Relaxed structures from a DFT study of Co(CO)3(NO) adsorbed on amorphous Al2O3 with 7.2 OH per nm²

They can include metastable forms and reference structures, such as a clean host or a free molecule. Learned potentials proposed many of the starting structures, and made any amorphous part.

A slab (Al36C3CoH14NO65), relaxed in r2SCAN+rVV10 with the first 52 atoms held:
120
Lattice="10.3634 0 0 -0.0736 10.699 0 0 0 33" pbc="T T F"
H 0.559 4.656 5
H 9.607 0.713 5.199
H 5.632 10.403 5.731
O 0.467 5.129 5.829
O 9.748 10.666 5.761
H 9.216 6.821 6.071
O 5.081 10.394 6.52
H 5.85 3.325 6.611
H 1.074 0.032 6.696
O 8.667 6.339 6.703
O 9.895 2.857 6.856
O 7.309 9.059 6.923
O 7.394 1.112 7.008
O 5.21 2.731 7.013
O 2.407 3.369 7.13
Al 9.449 4.684 7.081
Al 1.776 5.05 7.104
O 2.843 6.349 7.106
Al 8.641 10.293 7.097
O 1.708 0.529 7.281
Al 1.059 2.227 7.485
Al 5.694 1.061 7.626
O 7.882 4.029 7.639
O 9.609 8.793 7.656
Al 5.698 9.097 7.78
Al 8.473 2.212 7.85
Al 8.071 7.673 7.858
O 3.776 9.044 8.201
Al 3.864 3.176 8.336
O 0.419 4.942 8.326
O 9.387 0.712 8.424
Al 3.141 7.388 8.432
O 4.031 1.361 8.509
O 6.329 7.542 8.528
Al 2.936 10.63 8.5
O 5.972 10.427 8.972
Al 6.879 4.149 9.114
O 0.801 2.328 9.245
O 5.134 4.168 9.174
Al 10.305 8.272 9.16
O 1.593 7.613 9.329
O 9.011 7.104 9.36
O 7.605 2.534 9.503
O 2.728 4.054 9.619
Al 0.226 0.58 9.739
O 4.096 6.629 9.674
Al 0.954 4.024 9.782
O 1.936 10.629 9.955
O 7.274 5.504 10.122
Al 5.875 6.843 10.183
O 9.971 9.604 10.252
Al 4.009 4.947 10.604
Al 5.886 10.123 10.642
Al 8.892 5.935 10.699
O 10.052 4.545 10.951
Al 8.017 1.817 11.089
Al 1.989 7.266 11.083
O 9.744 1.324 11.221
O 6.372 8.449 11.189
O 4.388 10.537 11.5
O 6.888 0.555 11.575
O 2.476 5.648 11.571
O 5.236 5.97 11.619
O 0.267 7.421 11.662
Al 2.552 10.397 11.684
O 4.518 3.566 11.766
Al 10.098 9.124 11.898
O 2.734 8.534 12.06
O 7.632 3.118 12.187
O 2.304 1.433 12.303
O 8.609 5.931 12.508
O 0.883 10.223 12.535
Al 0.408 1.202 12.723
Al 3.489 2.588 12.82
Al 6.009 3.33 12.788
Al 9.669 4.363 12.806
Al 7.065 8.504 12.867
Al 5.346 0.231 13.044
O 8.817 8.62 12.962
O 0.296 2.916 13.344
Al 2.265 5.358 13.317
Al 5.126 6.142 13.322
O 5.06 1.909 13.502
O 0.544 5.508 13.529
Al 9.959 7.038 13.46
H 1.23 3.253 13.662
O 2.631 3.74 13.799
O 6.489 7.144 13.802
O 6.624 9.987 13.777
O 6.039 4.715 13.92
O 3.494 6.571 13.874
Al 2.848 8.336 13.933
O 3.908 9.963 13.905
O 9.426 0.916 13.961
Al 7.635 5.634 14.089
O 0.983 8.039 14.172
O 8.646 4.146 14.338
Al 8.039 10.652 14.651
Al 9.124 2.514 14.853
O 8.852 6.741 14.942
H 3.912 10.037 14.876
H 0.85 8.343 15.078
O 7.562 1.564 15.296
H 8.566 7.587 15.345
O 2.042 1.017 15.379
O 2.999 8.609 15.695
O 8.464 9.42 15.8
H 6.931 1.817 15.974
C 2.343 1.741 16.208
O 10.037 2.558 16.317
H 2.989 7.845 16.271
O 2.083 5.447 16.473
H 8.957 9.666 16.584
H 10.105 3.403 16.761
C 2.407 4.421 16.861
O 5.775 2.843 17.186
C 4.633 2.846 17.304
Co 2.881 2.837 17.515
N 2.284 2.455 18.991
O 1.846 2.171 20.017

A slab (Al36C3CoH14NO65), relaxed in r2SCAN+rVV10 with the first 52 atoms held:
120
Lattice="10.3634 0 0 -0.0736 10.699 0 0 0 33" pbc="T T F"
H 0.559 4.656 5
H 9.607 0.713 5.199
H 5.632 10.403 5.731
O 0.467 5.129 5.829
O 9.748 10.666 5.761
H 9.216 6.821 6.071
O 5.081 10.394 6.52
H 5.85 3.325 6.611
H 1.074 0.032 6.696
O 8.667 6.339 6.703
O 9.895 2.857 6.856
O 7.309 9.059 6.923
O 7.394 1.112 7.008
O 5.21 2.731 7.013
O 2.407 3.369 7.13
Al 9.449 4.684 7.081
Al 1.776 5.05 7.104
O 2.843 6.349 7.106
Al 8.641 10.293 7.097
O 1.708 0.529 7.281
Al 1.059 2.227 7.485
Al 5.694 1.061 7.626
O 7.882 4.029 7.639
O 9.609 8.793 7.656
Al 5.698 9.097 7.78
Al 8.473 2.212 7.85
Al 8.071 7.673 7.858
O 3.776 9.044 8.201
Al 3.864 3.176 8.336
O 0.419 4.942 8.326
O 9.387 0.712 8.424
Al 3.141 7.388 8.432
O 4.031 1.361 8.509
O 6.329 7.542 8.528
Al 2.936 10.63 8.5
O 5.972 10.427 8.972
Al 6.879 4.149 9.114
O 0.801 2.328 9.245
O 5.134 4.168 9.174
Al 10.305 8.272 9.16
O 1.593 7.613 9.329
O 9.011 7.104 9.36
O 7.605 2.534 9.503
O 2.728 4.054 9.619
Al 0.226 0.58 9.739
O 4.096 6.629 9.674
Al 0.954 4.024 9.782
O 1.936 10.629 9.955
O 7.274 5.504 10.122
Al 5.875 6.843 10.183
O 9.971 9.604 10.252
Al 4.009 4.947 10.604
Al 5.892 10.121 10.642
Al 8.891 5.939 10.705
O 10.047 4.545 10.949
Al 8.022 1.815 11.084
Al 1.984 7.263 11.082
O 9.747 1.324 11.217
O 6.374 8.447 11.196
O 4.392 10.531 11.496
O 6.893 0.556 11.575
O 2.474 5.645 11.568
O 5.232 5.972 11.618
O 0.257 7.413 11.656
Al 2.556 10.391 11.692
O 4.517 3.561 11.756
Al 10.094 9.117 11.898
O 2.73 8.528 12.063
O 7.654 3.126 12.18
O 2.309 1.425 12.328
O 8.598 5.923 12.519
O 0.878 10.22 12.535
Al 0.404 1.2 12.716
Al 3.497 2.589 12.826
Al 6.02 3.333 12.761
Al 9.645 4.351 12.801
Al 7.061 8.498 12.879
Al 5.343 0.231 13.042
O 8.812 8.619 12.965
O 0.295 2.913 13.332
Al 2.259 5.35 13.311
Al 5.124 6.139 13.321
O 5.082 1.913 13.487
O 0.537 5.497 13.523
Al 9.95 7.024 13.458
H 1.22 3.247 13.662
O 2.64 3.74 13.806
O 6.481 7.142 13.819
O 6.621 9.992 13.787
O 6.04 4.707 13.894
O 3.487 6.564 13.878
Al 2.842 8.333 13.938
O 3.874 9.991 13.894
O 9.42 0.917 13.954
Al 7.63 5.623 14.13
O 0.974 8.032 14.166
O 8.646 4.13 14.354
Al 8.048 10.645 14.656
Al 9.177 2.513 14.872
O 8.86 6.737 14.945
H 3.835 10.129 14.857
H 0.789 8.418 15.032
O 7.617 1.553 15.374
H 8.58 7.579 15.359
O 3.006 8.631 15.686
O 8.495 9.41 15.793
H 6.963 1.779 16.035
O 3.504 1.441 16.079
O 10.181 2.541 16.27
H 2.822 7.927 16.306
C 3.814 2.442 16.527
H 0.071 3.4 16.606
O 6.692 5.271 16.636
O 1.91 5.57 16.568
H 8.944 9.663 16.6
C 2.836 4.956 16.835
N 5.704 4.714 16.876
Co 4.281 4.009 17.257
C 4.02 3.666 18.988
O 3.872 3.467 20.1

A slab (Al36C3CoH14NO65), relaxed in r2SCAN+rVV10 with the first 52 atoms held:
120
Lattice="10.3634 0 0 -0.0736 10.699 0 0 0 33" pbc="T T F"
H 0.559 4.656 5
H 9.607 0.713 5.199
H 5.632 10.403 5.731
O 0.467 5.129 5.829
O 9.748 10.666 5.761
H 9.216 6.821 6.071
O 5.081 10.394 6.52
H 5.85 3.325 6.611
H 1.074 0.032 6.696
O 8.667 6.339 6.703
O 9.895 2.857 6.856
O 7.309 9.059 6.923
O 7.394 1.112 7.008
O 5.21 2.731 7.013
O 2.407 3.369 7.13
Al 9.449 4.684 7.081
Al 1.776 5.05 7.104
O 2.843 6.349 7.106
Al 8.641 10.293 7.097
O 1.708 0.529 7.281
Al 1.059 2.227 7.485
Al 5.694 1.061 7.626
O 7.882 4.029 7.639
O 9.609 8.793 7.656
Al 5.698 9.097 7.78
Al 8.473 2.212 7.85
Al 8.071 7.673 7.858
O 3.776 9.044 8.201
Al 3.864 3.176 8.336
O 0.419 4.942 8.326
O 9.387 0.712 8.424
Al 3.141 7.388 8.432
O 4.031 1.361 8.509
O 6.329 7.542 8.528
Al 2.936 10.63 8.5
O 5.972 10.427 8.972
Al 6.879 4.149 9.114
O 0.801 2.328 9.245
O 5.134 4.168 9.174
Al 10.305 8.272 9.16
O 1.593 7.613 9.329
O 9.011 7.104 9.36
O 7.605 2.534 9.503
O 2.728 4.054 9.619
Al 0.226 0.58 9.739
O 4.096 6.629 9.674
Al 0.954 4.024 9.782
O 1.936 10.629 9.955
O 7.274 5.504 10.122
Al 5.875 6.843 10.183
O 9.971 9.604 10.252
Al 4.009 4.947 10.604
Al 5.885 10.122 10.642
Al 8.892 5.934 10.699
O 10.053 4.546 10.952
Al 8.016 1.816 11.089
Al 1.99 7.267 11.084
O 9.744 1.324 11.221
O 6.374 8.45 11.192
O 4.388 10.536 11.502
O 6.887 0.554 11.576
O 2.477 5.648 11.571
O 5.235 5.972 11.62
O 0.268 7.42 11.663
Al 2.551 10.396 11.682
O 4.52 3.567 11.764
Al 10.099 9.123 11.897
O 2.733 8.535 12.062
O 7.632 3.118 12.186
O 2.308 1.43 12.301
O 8.611 5.93 12.509
O 0.881 10.224 12.533
Al 0.408 1.203 12.724
Al 3.493 2.584 12.814
Al 6.01 3.332 12.787
Al 9.671 4.362 12.807
Al 7.068 8.509 12.871
Al 5.355 0.231 13.043
O 8.82 8.619 12.966
O 0.3 2.917 13.339
Al 2.267 5.355 13.316
Al 5.127 6.145 13.322
O 5.065 1.908 13.497
O 0.546 5.509 13.534
Al 9.961 7.038 13.462
H 1.238 3.253 13.654
O 2.63 3.734 13.79
O 6.49 7.148 13.803
O 6.637 9.995 13.784
O 6.041 4.718 13.919
O 3.493 6.569 13.874
Al 2.85 8.334 13.935
O 3.932 9.948 13.912
O 9.418 0.928 13.958
Al 7.636 5.635 14.088
O 0.985 8.041 14.175
O 8.644 4.143 14.337
Al 8.051 10.651 14.665
Al 9.136 2.518 14.865
O 8.853 6.737 14.944
H 3.963 9.995 14.885
H 0.842 8.362 15.074
O 1.862 0.856 15.273
H 8.571 7.584 15.348
O 7.592 1.554 15.359
O 3.005 8.601 15.699
O 8.489 9.409 15.798
C 2.311 1.508 16.095
H 7.018 1.741 16.106
O 10.077 2.621 16.312
H 3.018 7.832 16.27
O 2.346 5.192 16.554
H 8.927 9.648 16.616
H 10.151 3.502 16.681
C 2.64 4.13 16.855
Co 3.103 2.485 17.356
N 4.692 2.208 17.582
O 5.832 2.011 17.7
C 1.959 2.197 18.698
O 1.235 2 19.556

A slab (Al36C3CoH14NO65), relaxed in r2SCAN+rVV10 with the first 52 atoms held:
120
Lattice="10.3634 0 0 -0.0736 10.699 0 0 0 33" pbc="T T F"
H 0.559 4.656 5
H 9.607 0.713 5.199
H 5.632 10.403 5.731
O 0.467 5.129 5.829
O 9.748 10.666 5.761
H 9.216 6.821 6.071
O 5.081 10.394 6.52
H 5.85 3.325 6.611
H 1.074 0.032 6.696
O 8.667 6.339 6.703
O 9.895 2.857 6.856
O 7.309 9.059 6.923
O 7.394 1.112 7.008
O 5.21 2.731 7.013
O 2.407 3.369 7.13
Al 9.449 4.684 7.081
Al 1.776 5.05 7.104
O 2.843 6.349 7.106
Al 8.641 10.293 7.097
O 1.708 0.529 7.281
Al 1.059 2.227 7.485
Al 5.694 1.061 7.626
O 7.882 4.029 7.639
O 9.609 8.793 7.656
Al 5.698 9.097 7.78
Al 8.473 2.212 7.85
Al 8.071 7.673 7.858
O 3.776 9.044 8.201
Al 3.864 3.176 8.336
O 0.419 4.942 8.326
O 9.387 0.712 8.424
Al 3.141 7.388 8.432
O 4.031 1.361 8.509
O 6.329 7.542 8.528
Al 2.936 10.63 8.5
O 5.972 10.427 8.972
Al 6.879 4.149 9.114
O 0.801 2.328 9.245
O 5.134 4.168 9.174
Al 10.305 8.272 9.16
O 1.593 7.613 9.329
O 9.011 7.104 9.36
O 7.605 2.534 9.503
O 2.728 4.054 9.619
Al 0.226 0.58 9.739
O 4.096 6.629 9.674
Al 0.954 4.024 9.782
O 1.936 10.629 9.955
O 7.274 5.504 10.122
Al 5.875 6.843 10.183
O 9.971 9.604 10.252
Al 4.009 4.947 10.604
Al 5.894 10.122 10.643
Al 8.891 5.938 10.706
O 10.047 4.544 10.949
Al 8.025 1.815 11.083
Al 1.985 7.262 11.083
O 9.75 1.325 11.215
O 6.373 8.446 11.195
O 4.393 10.528 11.501
O 6.9 0.554 11.572
O 2.475 5.645 11.571
O 5.232 5.971 11.617
O 0.257 7.413 11.657
Al 2.555 10.391 11.691
O 4.516 3.561 11.755
Al 10.093 9.117 11.898
O 2.73 8.528 12.065
O 7.658 3.127 12.179
O 2.31 1.425 12.33
O 8.597 5.922 12.52
O 0.878 10.22 12.535
Al 0.404 1.2 12.715
Al 3.498 2.59 12.828
Al 6.021 3.331 12.757
Al 9.64 4.348 12.802
Al 7.059 8.495 12.877
Al 5.337 0.227 13.049
O 8.811 8.621 12.966
O 0.294 2.912 13.335
Al 2.259 5.348 13.315
Al 5.124 6.137 13.319
O 5.084 1.912 13.482
O 0.536 5.494 13.521
Al 9.951 7.021 13.457
H 1.217 3.246 13.665
O 2.646 3.74 13.813
O 6.481 7.14 13.818
O 6.617 9.987 13.785
O 9.414 0.917 13.947
O 6.037 4.704 13.893
O 3.489 6.563 13.879
Al 2.842 8.332 13.939
O 3.87 9.992 13.904
Al 7.628 5.623 14.136
O 0.975 8.03 14.166
O 8.643 4.128 14.358
Al 8.048 10.638 14.649
Al 9.168 2.508 14.874
O 8.862 6.737 14.944
H 3.843 10.12 14.868
H 0.793 8.403 15.037
O 7.614 1.542 15.374
H 8.582 7.578 15.36
O 3.003 8.624 15.69
O 8.497 9.408 15.791
H 6.971 1.752 16.05
O 3.921 1.461 16.211
O 10.16 2.525 16.28
H 2.835 7.91 16.302
O 1.92 5.534 16.481
H 0.118 3.375 16.58
O 6.554 5.385 16.609
H 8.956 9.667 16.591
C 4.026 2.482 16.708
C 2.813 4.945 16.882
C 5.609 4.838 16.957
Co 4.161 4.028 17.596
N 4.109 3.882 19.226
O 4.063 3.789 20.371

A slab (Al36C3CoH14NO65), relaxed in r2SCAN+rVV10 with the first 52 atoms held:
120
Lattice="10.3634 0 0 -0.0736 10.699 0 0 0 33" pbc="T T F"
H 0.559 4.656 5
H 9.607 0.713 5.199
H 5.632 10.403 5.731
O 0.467 5.129 5.829
O 9.748 10.666 5.761
H 9.216 6.821 6.071
O 5.081 10.394 6.52
H 5.85 3.325 6.611
H 1.074 0.032 6.696
O 8.667 6.339 6.703
O 9.895 2.857 6.856
O 7.309 9.059 6.923
O 7.394 1.112 7.008
O 5.21 2.731 7.013
O 2.407 3.369 7.13
Al 9.449 4.684 7.081
Al 1.776 5.05 7.104
O 2.843 6.349 7.106
Al 8.641 10.293 7.097
O 1.708 0.529 7.281
Al 1.059 2.227 7.485
Al 5.694 1.061 7.626
O 7.882 4.029 7.639
O 9.609 8.793 7.656
Al 5.698 9.097 7.78
Al 8.473 2.212 7.85
Al 8.071 7.673 7.858
O 3.776 9.044 8.201
Al 3.864 3.176 8.336
O 0.419 4.942 8.326
O 9.387 0.712 8.424
Al 3.141 7.388 8.432
O 4.031 1.361 8.509
O 6.329 7.542 8.528
Al 2.936 10.63 8.5
O 5.972 10.427 8.972
Al 6.879 4.149 9.114
O 0.801 2.328 9.245
O 5.134 4.168 9.174
Al 10.305 8.272 9.16
O 1.593 7.613 9.329
O 9.011 7.104 9.36
O 7.605 2.534 9.503
O 2.728 4.054 9.619
Al 0.226 0.58 9.739
O 4.096 6.629 9.674
Al 0.954 4.024 9.782
O 1.936 10.629 9.955
O 7.274 5.504 10.122
Al 5.875 6.843 10.183
O 9.971 9.604 10.252
Al 4.009 4.947 10.604
Al 5.884 10.117 10.638
Al 8.898 5.938 10.706
O 10.054 4.54 10.954
Al 8.018 1.815 11.09
Al 1.979 7.259 11.084
O 9.749 1.335 11.198
O 6.371 8.45 11.197
O 4.386 10.534 11.491
O 6.879 0.556 11.575
O 2.486 5.654 11.589
O 5.23 5.978 11.63
O 0.242 7.391 11.636
Al 2.554 10.39 11.675
O 4.511 3.57 11.76
Al 10.096 9.101 11.896
O 2.712 8.537 12.061
O 7.639 3.124 12.187
O 2.311 1.414 12.318
O 8.597 5.896 12.521
O 0.876 10.212 12.527
Al 0.404 1.189 12.697
Al 3.495 2.579 12.818
Al 6.008 3.344 12.768
Al 9.667 4.345 12.806
Al 7.058 8.504 12.881
Al 5.372 0.238 13.026
O 8.809 8.592 12.954
Al 2.261 5.37 13.34
Al 5.114 6.162 13.336
O 0.296 2.893 13.351
O 5.081 1.914 13.476
O 0.536 5.499 13.527
Al 9.93 7.013 13.457
H 1.271 3.252 13.646
O 9.344 0.907 13.838
O 2.593 3.725 13.765
O 6.485 7.146 13.817
O 6.642 10.001 13.792
O 6.032 4.716 13.915
O 3.475 6.613 13.905
Al 2.801 8.373 13.94
O 3.955 9.942 13.894
Al 7.63 5.606 14.11
O 0.934 8.034 14.145
O 8.659 4.1 14.372
Al 8.068 10.625 14.668
Al 9.196 2.466 14.783
O 8.841 6.707 14.945
H 0.695 8.524 14.943
H 3.996 10.041 14.862
H 8.575 7.554 15.359
O 7.757 1.514 15.504
O 1.142 0.569 15.68
O 2.8 8.854 15.685
O 8.586 9.359 15.739
H 1.916 0.028 15.938
H 6.974 1.741 16.016
O 0.08 2.425 16.081
C 1.134 1.75 16.327
H 2.674 8.184 16.359
O 4.994 1.138 16.452
O 2.587 5.096 16.598
H 8.852 9.579 16.633
C 3.993 1.601 16.821
C 2.586 3.998 16.94
Co 2.538 2.315 17.47
N 2.159 2.009 19.03
O 1.838 1.77 20.12
